Relaxed structures from a DFT study of the aqueous cleavage of the Si-Si bond of SiH-Si across the dimer of a nine-atom cage cut from Si(100) and capped with H (a cluster model of silicon) by OH⁻; 3 further explicit waters

They can include metastable forms and fragments. Learned potentials proposed many of the starting structures.

The reactants' complex (21 H, 4 O and 9 Si atoms, charge -1, singlet), relaxed in B3LYP-D4 in a continuum of water:
34
pbc="F F F"
Si 3.414 1.335 1.521
Si 2.116 0.026 2.982
Si 0.034 1.051 3.344
Si -0.868 1.01 1.17
Si 0.203 2.803 0.084
Si 2.261 1.817 -0.473
Si 1.515 -0.178 -1.463
Si 0.023 -0.953 0.179
Si 1.403 -1.895 1.837
O -2.19 0.978 -2.524
O -2.944 -1.514 -2.611
O -0.82 -2.9 -3.239
O -4.085 -1.44 -0.257
H 4.677 0.61 1.206
H 3.786 2.612 2.193
H 2.872 -0.259 4.234
H 0.133 2.434 3.883
H -0.766 0.233 4.298
H -2.355 1.074 1.132
H 0.351 3.974 0.991
H -0.515 3.249 -1.14
H 3.107 2.656 -1.368
H 2.607 -1.152 -1.734
H 0.832 0.129 -2.75
H -1.007 -1.896 -0.324
H 0.635 -2.78 2.757
H 2.519 -2.687 1.252
H -1.288 1.002 -2.874
H -2.474 0.003 -2.59
H -3.617 -1.632 -3.296
H -0.489 -3.256 -2.402
H -1.652 -2.372 -2.984
H -3.77 -0.615 0.139
H -3.647 -1.471 -1.174

The products' complex (21 H, 4 O and 9 Si atoms, charge -1, singlet), relaxed in B3LYP-D4 in a continuum of water:
34
pbc="F F F"
Si -1.995 0.441 0.519
Si -1.09 1.226 -1.5
Si 1.258 0.996 -1.548
Si 2.084 0.168 0.504
Si 1.07 -1.943 0.81
Si -1.282 -1.765 0.889
Si -2.181 -3.087 -0.829
Si -1.367 -2.324 -2.895
Si -1.998 -0.086 -3.221
O 0.639 3.509 1.152
O 0.374 0.272 3.787
O 1.763 1.177 1.726
O 3.766 2.321 3.033
H -1.606 1.317 1.657
H -3.484 0.465 0.43
H -1.482 2.651 -1.702
H 1.852 2.322 -1.893
H 1.603 0.067 -2.665
H 3.556 -0.072 0.323
H 1.535 -2.617 2.057
H 1.418 -2.85 -0.324
H -1.8 -2.24 2.205
H -1.809 -4.517 -0.63
H -3.669 -3.004 -0.843
H -1.866 -3.181 -4.007
H -3.486 -0.006 -3.224
H -1.516 0.393 -4.547
H 1.256 3.947 0.548
H -0.544 0.525 3.611
H 0.885 0.621 2.998
H 3.017 1.89 2.524
H 1.069 2.628 1.361
H 0.12 -2.409 -2.888
H 3.913 3.165 2.582

An intermediate (21 H, 4 O and 9 Si atoms, charge -1, singlet), relaxed in B3LYP-D4 in a continuum of water:
34
pbc="F F F"
Si 2.379 -1.691 -2.516
Si 3.25 -0.62 -0.619
Si 2.05 -1.393 1.245
Si -0.288 -1.157 1.064
Si -1.076 -1.866 -1.039
Si 0.163 -0.985 -2.828
Si 0.089 1.366 -2.872
Si 0.717 2.249 -0.78
Si 3.004 1.704 -0.871
O -1.359 1.178 4.047
O -0.8 0.412 1.388
O -3.515 0.886 1.012
O -4.161 0.918 3.682
H 3.198 -1.334 -3.711
H 2.447 -3.175 -2.372
H 4.677 -1.032 -0.44
H 2.512 -0.712 2.491
H 2.312 -2.853 1.422
H -0.936 -1.973 2.128
H -0.995 -3.356 -1.075
H -2.519 -1.501 -1.156
H -0.364 -1.589 -4.091
H -1.327 1.718 -3.216
H 0.875 1.765 -4.086
H 0.789 3.72 -1.146
H 3.768 2.322 0.261
H 3.79 2.071 -2.095
H -1.085 0.941 3.136
H -2.336 1.093 4.02
H -0.365 1.119 0.8
H -3.84 0.165 0.451
H -2.548 0.72 1.101
H -4.473 0.044 3.96
H -4.033 0.845 2.704

An intermediate (21 H, 4 O and 9 Si atoms, charge -1, singlet), relaxed in B3LYP-D4 in a continuum of water:
34
pbc="F F F"
Si 1.737 -0.735 -3.221
Si -0.133 0.571 -3.769
Si -1.924 -0.138 -2.424
Si -1.407 0.312 0.064
Si -0.112 -1.654 0.065
Si 1.917 -0.91 -0.884
Si 2.129 1.288 -0.089
Si -0.019 2.161 -0.502
Si 0.083 2.691 -2.789
O -1.146 0.562 1.882
O -2.528 -1.413 3.269
O -0.22 -2.336 4.656
O 0.928 -0.194 3.421
H 1.587 -2.097 -3.815
H 3.002 -0.169 -3.776
H -0.276 0.649 -5.257
H -3.068 0.732 -2.886
H -2.349 -1.511 -2.876
H -2.891 0.426 0.222
H 0.195 -2.275 1.389
H -0.698 -2.737 -0.776
H 3.077 -1.779 -0.527
H 2.486 1.316 1.357
H 3.198 2.033 -0.817
H -0.249 3.366 0.355
H -1.055 3.555 -3.223
H 1.335 3.434 -3.114
H -1.517 1.396 2.213
H -1.804 -1.833 3.779
H -2.069 -0.701 2.763
H 0.268 -1.577 4.246
H 0.159 -3.127 4.245
H 1.172 0.557 3.981
H 0.189 0.139 2.839
